Relaxed structures: P63/mmc La(0001) on Pnma YScO3(110)

9 cells of La(0001) on 2 of YScO3(110), with [2-1-10] along [001]; the film is strained by +0.0% and −3.7% in the plane and +2.6% along its normal. The learned potential PET-MAD placed the film on the substrate, for up to three pairs of terminations. DFT then relaxed up to 6 Å on each side of the interface, with the rest of the substrate held and the rest of the film rigid, and the same atoms of each slab alone.

The interface (La36O96Sc32Y32), relaxed in r2SCAN+rVV10:
196
Lattice="-10.8338 0 0 -5.4169 -9.7409 0 0 0 43.2" pbc="T T F"
O -10.13 -4.105 7.065
O -4.713 -4.105 7.065
Y -8.175 -4.501 7.631
Y -2.758 -4.501 7.631
O -7.39 -2.464 7.596
O -1.973 -2.464 7.596
O -12.35 -6.513 7.775
O -6.933 -6.513 7.775
Sc -10.997 -2.94 8.315
Sc -5.58 -2.94 8.315
Sc -13.678 -7.674 8.594
Sc -8.261 -7.674 8.594
O -14.912 -9.241 8.814
O -9.495 -9.241 8.814
O -9.041 -5.954 9.284
O -3.624 -5.954 9.284
Y -8.155 -1.246 9.296
Y -2.738 -1.246 9.296
O -11.982 -4.269 9.548
O -6.566 -4.269 9.548
O -9.281 -3.13 9.649
O -3.864 -3.13 9.649
Y -11.162 -6.281 9.709
Y -5.745 -6.281 9.709
O -11.468 -1.423 9.81
O -6.051 -1.423 9.81
O -12.437 -8.303 10.017
O -7.02 -8.303 10.017
Sc -10.714 -9.415 10.573
Sc -5.297 -9.415 10.573
Sc -8.237 -4.559 10.747
Sc -2.82 -4.559 10.747
O -9.135 -0.759 11.308
O -3.718 -0.759 11.308
O -10.085 -7.608 11.464
O -4.668 -7.608 11.464
Y -10.758 -2.71 11.542
Y -5.341 -2.71 11.542
O -12.532 -6.032 11.754
O -7.115 -6.032 11.754
O -9.825 -4.734 11.983
O -4.408 -4.734 11.983
Y -13.404 -8.085 12.124
Y -7.987 -8.085 12.124
O -7.456 -3.145 12.091
O -2.039 -3.145 12.091
O -6.439 -0.256 12.374
O -1.022 -0.256 12.374
Sc -10.834 -6.229 12.983
Sc -5.417 -6.229 12.983
Sc -8.125 -1.359 12.983
Sc -2.708 -1.359 12.983
O -9.809 -2.436 13.563
O -4.392 -2.436 13.563
Y -8.228 -4.419 13.845
Y -2.811 -4.419 13.845
O -14.244 -9.312 13.876
O -8.827 -9.312 13.876
O -11.859 -7.69 14.092
O -6.442 -7.69 14.092
O -9.151 -6.445 14.187
O -3.734 -6.445 14.187
Y -10.936 -9.716 14.434
Y -5.519 -9.716 14.434
O -11.536 -4.824 14.403
O -6.119 -4.824 14.403
O -7.1 -1.958 14.716
O -1.683 -1.958 14.716
Sc -13.542 -7.906 15.297
Sc -8.125 -7.906 15.297
Sc -10.834 -3.035 15.297
Sc -5.417 -3.035 15.297
O -9.151 -4.112 15.877
O -3.734 -4.112 15.877
Y -10.731 -6.095 16.159
Y -5.314 -6.095 16.159
O -10.132 -1.247 16.19
O -4.715 -1.247 16.19
O -12.517 -9.366 16.407
O -7.1 -9.366 16.407
O -15.225 -8.121 16.501
O -9.809 -8.121 16.501
O -12.84 -6.5 16.718
O -7.423 -6.5 16.718
Y -8.023 -1.652 16.748
Y -2.606 -1.652 16.748
O -11.859 -3.635 17.03
O -6.442 -3.635 17.03
Sc -10.834 -9.582 17.61
Sc -5.417 -9.582 17.61
Sc -8.125 -4.712 17.61
Sc -2.708 -4.712 17.61
O -9.808 -5.789 18.191
O -4.392 -5.789 18.191
Y -13.645 -7.772 18.473
Y -8.228 -7.772 18.473
O -8.827 -2.924 18.504
O -3.41 -2.924 18.504
O -6.442 -1.302 18.721
O -1.025 -1.302 18.721
O -9.151 -0.057 18.815
O -3.734 -0.057 18.815
O -11.536 -8.176 19.032
O -6.119 -8.176 19.032
Y -10.936 -3.328 19.062
Y -5.519 -3.328 19.062
O -12.517 -5.311 19.344
O -7.1 -5.311 19.344
Sc -10.834 -6.388 19.924
Sc -5.417 -6.388 19.924
Sc -8.125 -1.518 19.924
Sc -2.708 -1.518 19.924
O -14.582 -7.48 20.505
O -9.157 -7.496 20.508
Y -10.734 -9.417 20.79
Y -5.298 -9.421 20.802
O -10.126 -4.6 20.806
O -4.715 -4.598 20.82
O -12.492 -2.984 20.976
O -7.071 -2.983 20.986
O -4.387 -1.699 21.147
O -9.804 -1.707 21.161
O -7.435 -0.114 21.346
Y -13.426 -5.006 21.369
Y -8.017 -4.988 21.37
O -1.984 -0.14 21.379
O -11.842 -7.032 21.621
O -6.421 -6.981 21.664
Sc -13.525 -8.054 22.24
Sc -8.069 -8.066 22.22
Sc -10.877 -3.212 22.212
Sc -5.4 -3.189 22.202
O -9.756 -9.161 22.895
O -15.236 -9.095 22.903
O -14.207 -6.287 23.113
O -8.809 -6.344 23.106
Y -8.31 -1.365 23.092
O -11.91 -4.699 23.218
Y -2.83 -1.337 23.188
O -6.472 -4.633 23.333
O -9.146 -3.443 23.346
O -3.705 -3.354 23.401
O -6.213 -1.812 23.623
Y -10.941 -6.661 23.692
Y -5.455 -6.615 23.733
O -11.56 -1.821 23.731
O -12.461 -8.623 23.922
O -7.097 -8.684 23.979
Sc -5.495 -0.083 24.419
Sc -8.182 -4.93 24.494
Sc -2.735 -4.844 24.544
Sc -0.038 -0.046 24.571
O -9.207 -1.085 25.131
Y -10.46 -3.135 25.317
Y -5.561 -3.149 25.325
O -4.563 -5.111 25.376
O -4.018 -1.208 25.352
O -9.916 -5.347 25.493
O -12.428 -3.895 25.934
O -7.726 -3.514 25.906
La -8.194 -8.112 26.012
La -13.312 -8.332 26.172
La -2.518 -2.224 27.185
La -11.503 -5.835 27.29
La -8.244 -1.55 27.401
La -4.785 -6.08 27.46
La -8.022 -4.994 27.813
La -5.076 -0.25 27.754
La -6.079 -9.285 28.186
La -4.643 -3.123 29.875
La -11.038 -2.871 29.921
La -9.451 -6.538 30.252
La -13.197 -5.925 30.334
La -11.703 -9.096 30.419
La -2.593 -0.044 30.425
La -14.866 -9.172 30.495
La -7.728 -2.832 30.764
La -6.005 -6.273 30.953
La -11.541 -7.452 33.596
La -7.929 -7.452 33.596
La -4.318 -7.452 33.596
La -9.735 -4.205 33.596
La -6.124 -4.205 33.596
La -2.512 -4.205 33.596
La -7.929 -0.958 33.596
La -4.318 -0.958 33.596
La -0.707 -0.958 33.596
La -15.165 -9.61 36.426
La -11.554 -9.61 36.426
La -7.943 -9.61 36.426
La -13.36 -6.363 36.426
La -9.748 -6.363 36.426
La -6.137 -6.363 36.426
La -11.554 -3.116 36.426
La -7.943 -3.116 36.426
La -4.332 -3.116 36.426

The strained slab of P63/mmc La(0001) alone (La36), relaxed in r2SCAN+rVV10:
36
Lattice="-10.8338 0 0 -5.4169 -9.7409 0 0 0 22.4" pbc="T T F"
La -11.293 -7.603 6.848
La -14.89 -7.49 6.825
La -5.872 -4.348 6.847
La -9.468 -4.24 6.816
La -11.29 -1.107 6.846
La -4.051 -0.995 6.803
La -7.761 -7.547 6.876
La -13.179 -4.296 6.873
La -7.761 -1.049 6.876
La -5.924 -8.781 9.64
La -11.34 -5.529 9.634
La -5.92 -2.284 9.634
La -9.57 -8.804 9.729
La -13.19 -8.746 9.674
La -4.153 -5.558 9.725
La -7.772 -5.501 9.664
La -9.569 -2.311 9.728
La -2.357 -2.249 9.665
La -14.887 -7.537 12.74
La -11.276 -7.537 12.74
La -7.664 -7.537 12.74
La -13.081 -4.29 12.74
La -9.47 -4.29 12.74
La -5.859 -4.29 12.74
La -11.276 -1.043 12.74
La -7.664 -1.043 12.74
La -4.053 -1.043 12.74
La -14.9 -9.695 15.569
La -11.289 -9.695 15.569
La -7.678 -9.695 15.569
La -13.095 -6.448 15.569
La -9.483 -6.448 15.569
La -5.872 -6.448 15.569
La -11.289 -3.201 15.569
La -7.678 -3.201 15.569
La -4.067 -3.201 15.569

The interface (La36O96Sc32Y32), relaxed in r2SCAN+rVV10:
196
Lattice="-10.8338 0 0 -5.4169 -9.7409 0 0 0 43.2" pbc="T T F"
Y -10.9 -9.234 7.1
Y -5.483 -9.234 7.1
O -9.964 -1.461 7.187
O -4.547 -1.461 7.187
O -12.98 -9.452 7.267
O -7.563 -9.452 7.267
O -11.555 -7.115 7.601
O -6.138 -7.115 7.601
Sc -13.368 -7.654 8.268
Sc -7.951 -7.654 8.268
Sc -10.744 -2.869 8.297
Sc -5.327 -2.869 8.297
O -15.152 -8.819 8.857
O -9.735 -8.819 8.857
Y -8.34 -0.958 8.975
Y -2.923 -0.958 8.975
O -8.781 -5.993 9.053
O -3.364 -5.993 9.053
O -11.68 -4.328 9.381
O -6.263 -4.328 9.381
O -9.17 -3.018 9.432
O -3.753 -3.018 9.432
O -11.589 -1.462 9.493
O -6.172 -1.462 9.493
Y -10.835 -6.389 9.586
Y -5.418 -6.389 9.586
O -12.514 -8.376 9.924
O -7.097 -8.376 9.924
Sc -8.068 -4.561 10.355
Sc -2.651 -4.561 10.355
Sc -10.834 -9.437 10.572
Sc -5.417 -9.437 10.572
O -9.188 -0.772 11.073
O -3.771 -0.772 11.073
O -10.143 -7.656 11.397
O -4.726 -7.656 11.397
Y -10.721 -2.823 11.358
Y -5.304 -2.823 11.358
O -12.497 -6.005 11.575
O -7.08 -6.005 11.575
O -9.735 -4.797 11.685
O -4.318 -4.797 11.685
Y -13.441 -7.997 11.947
Y -8.024 -7.997 11.947
O -7.421 -3.138 11.881
O -2.004 -3.138 11.881
O -6.468 -0.264 12.218
O -1.051 -0.264 12.218
Sc -10.834 -6.229 12.776
Sc -5.417 -6.229 12.776
Sc -8.125 -1.359 12.776
Sc -2.708 -1.359 12.776
O -9.809 -2.436 13.356
O -4.392 -2.436 13.356
Y -8.228 -4.419 13.638
Y -2.811 -4.419 13.638
O -14.244 -9.312 13.668
O -8.827 -9.312 13.668
O -11.859 -7.69 13.885
O -6.442 -7.69 13.885
O -9.151 -6.445 13.98
O -3.734 -6.445 13.98
Y -10.936 -9.716 14.227
Y -5.519 -9.716 14.227
O -11.536 -4.824 14.196
O -6.119 -4.824 14.196
O -7.1 -1.958 14.509
O -1.683 -1.958 14.509
Sc -13.542 -7.906 15.089
Sc -8.125 -7.906 15.089
Sc -10.834 -3.035 15.089
Sc -5.417 -3.035 15.089
O -9.151 -4.112 15.67
O -3.734 -4.112 15.67
Y -10.731 -6.095 15.952
Y -5.314 -6.095 15.952
O -10.132 -1.247 15.982
O -4.715 -1.247 15.982
O -12.517 -9.366 16.199
O -7.1 -9.366 16.199
O -15.225 -8.121 16.294
O -9.809 -8.121 16.294
O -12.84 -6.5 16.51
O -7.423 -6.5 16.51
Y -8.023 -1.652 16.541
Y -2.606 -1.652 16.541
O -11.859 -3.635 16.823
O -6.442 -3.635 16.823
Sc -10.834 -9.582 17.403
Sc -5.417 -9.582 17.403
Sc -8.125 -4.712 17.403
Sc -2.708 -4.712 17.403
O -9.808 -5.789 17.984
O -4.392 -5.789 17.984
Y -13.645 -7.772 18.266
Y -8.228 -7.772 18.266
O -8.827 -2.924 18.296
O -3.41 -2.924 18.296
O -6.442 -1.302 18.513
O -1.025 -1.302 18.513
O -9.151 -0.057 18.608
O -3.734 -0.057 18.608
O -11.536 -8.176 18.824
O -6.119 -8.176 18.824
Y -10.936 -3.328 18.855
Y -5.519 -3.328 18.855
O -12.517 -5.311 19.137
O -7.1 -5.311 19.137
Sc -10.834 -6.388 19.717
Sc -5.417 -6.388 19.717
Sc -8.125 -1.518 19.717
Sc -2.708 -1.518 19.717
O -14.581 -7.477 20.293
O -9.167 -7.467 20.292
Y -10.72 -9.489 20.552
Y -5.304 -9.435 20.576
O -10.11 -4.603 20.615
O -4.728 -4.615 20.607
O -12.45 -2.955 20.822
O -7.063 -2.959 20.829
O -4.384 -1.751 20.925
O -9.782 -1.714 20.945
O -7.423 -0.097 21.094
O -1.999 -0.11 21.094
Y -7.991 -4.983 21.157
Y -13.469 -4.938 21.18
O -6.452 -7.058 21.389
O -11.864 -6.903 21.481
Sc -8.146 -8.077 21.959
Sc -13.493 -8.035 21.954
Sc -10.774 -3.225 22.041
Sc -5.412 -3.204 22.157
O -9.764 -9.192 22.583
O -15.181 -9.096 22.65
Y -2.704 -1.405 22.831
O -6.455 -4.794 22.936
Y -8.23 -1.329 22.874
O -14.235 -6.293 22.978
O -3.536 -3.466 22.997
O -8.821 -6.389 23.096
O -9.034 -3.431 23.166
O -11.795 -4.611 23.277
Y -5.536 -6.796 23.411
O -11.426 -1.752 23.425
O -12.442 -8.772 23.602
O -6.986 -8.671 23.633
Y -11.005 -6.728 23.628
O -6.236 -1.883 23.569
Sc -7.954 -4.849 24.263
Sc -2.73 -4.814 24.295
Sc -5.344 -0.182 24.251
Sc -10.803 -0.004 24.329
O -3.45 -0.791 24.845
O -9.05 -0.935 25.062
O -10.395 -8.177 25.336
O -4.743 -7.989 25.327
O -12.594 -6.332 25.324
O -6.959 -6.283 25.318
La -10.579 -3.104 25.314
Y -8.235 -8.152 25.367
Y -13.453 -8.374 25.466
La -7.172 -2.09 26.553
La -3.135 -1.922 26.791
La -5.338 -6.317 27.027
La -12.267 -5.393 27.446
La -10.951 -8.962 27.638
La -8.455 -4.944 27.607
La -10.113 -0.547 27.681
La -7.526 -8.546 28.883
La -5.503 -3.394 29.96
La -14.459 -6.773 30.268
La -12.623 -3.24 30.281
La -9.216 -3.193 30.385
La -7.506 -0.167 30.387
La -10.692 -6.745 30.535
La -7.256 -6.208 30.785
La -3.931 -0.388 30.812
La -10.87 -0.081 30.839
La -14.51 -8.659 33.564
La -10.899 -8.659 33.564
La -7.288 -8.659 33.564
La -12.705 -5.412 33.564
La -9.094 -5.412 33.564
La -5.482 -5.412 33.564
La -10.899 -2.165 33.564
La -7.288 -2.165 33.564
La -3.677 -2.165 33.564
La -12.718 -7.57 36.393
La -9.107 -7.57 36.393
La -5.496 -7.57 36.393
La -10.913 -4.323 36.393
La -7.301 -4.323 36.393
La -3.69 -4.323 36.393
La -9.107 -1.076 36.393
La -5.496 -1.076 36.393
La -1.884 -1.076 36.393
